Relaxed surfaces of ZrNiBC (P4/nmm)

Miller indices refer to the conventional cell with roughly a = 3.4 Å, c = 7.4 Å. A slab's termination, or an adsorbate's site, needn't be the most stable one. Unless it was free, the lattice is the bulk crystal's, which may come from another functional.

A (001) slab with Ni4 beyond the crystal's formula (8 B, 8 C, 12 Ni and 8 Zr atoms), relaxed in r2SCAN:
36
Lattice="4.7839 0 0 0 4.7839 0 0 0 29.9077" pbc="T T F"
Ni 4.483 0.895 7.596
Ni 2.091 1.497 7.596
Ni 0.301 3.287 7.596
Ni 2.693 3.889 7.596
B 1.196 0 8.632
B 3.588 2.392 8.632
Zr 3.588 0 10.014
Zr 1.196 2.392 10.014
C 1.196 0 10.177
C 3.588 2.392 10.177
C 3.588 0 12.241
C 1.196 2.392 12.241
Zr 1.196 0 12.399
Zr 3.588 2.392 12.399
B 3.588 0 13.765
B 1.196 2.392 13.765
Ni 0 1.191 14.954
Ni 2.392 1.201 14.954
Ni 0 3.583 14.954
Ni 2.392 3.593 14.954
B 1.196 0 16.142
B 3.588 2.392 16.142
Zr 3.588 0 17.509
Zr 1.196 2.392 17.509
C 1.196 0 17.666
C 3.588 2.392 17.666
C 3.588 0 19.731
C 1.196 2.392 19.731
Zr 1.196 0 19.894
Zr 3.588 2.392 19.894
B 3.588 0 21.276
B 1.196 2.392 21.276
Ni 0.301 0.895 22.311
Ni 2.693 1.497 22.311
Ni 4.483 3.287 22.311
Ni 2.091 3.889 22.311

A (001) slab with C2Zr2 beyond the crystal's formula (2 B, 4 C, 2 Ni and 4 Zr atoms), relaxed in r2SCAN:
12
Lattice="3.3827 0 0 0 3.3827 0 0 0 24.8188" pbc="T T F"
C 0.846 0.846 7.553
Zr 2.537 2.537 7.553
C 2.537 2.537 9.69
Zr 0.846 0.846 9.851
B 2.537 2.537 11.213
Ni 2.537 0.846 12.409
Ni 0.846 2.537 12.409
B 0.846 0.846 13.606
Zr 2.537 2.537 14.968
C 0.846 0.846 15.129
Zr 0.846 0.846 17.265
C 2.537 2.537 17.266

A (001) slab (4 B, 4 C, 4 Ni and 4 Zr atoms), relaxed in r2SCAN:
16
Lattice="3.3827 0 0 0 3.3827 0 0 0 27.8582" pbc="T T F"
C 2.537 2.537 7.452
Zr 0.846 0.846 7.764
B 2.537 2.537 8.992
Ni 2.537 0.846 10.189
Ni 0.846 2.537 10.189
B 0.846 0.846 11.392
Zr 2.537 2.537 12.74
C 0.846 0.846 12.91
C 2.537 2.537 14.948
Zr 0.846 0.846 15.118
B 2.537 2.537 16.466
Ni 2.537 0.846 17.669
Ni 0.846 2.537 17.669
B 0.846 0.846 18.866
Zr 2.537 2.537 20.094
C 0.846 0.846 20.406
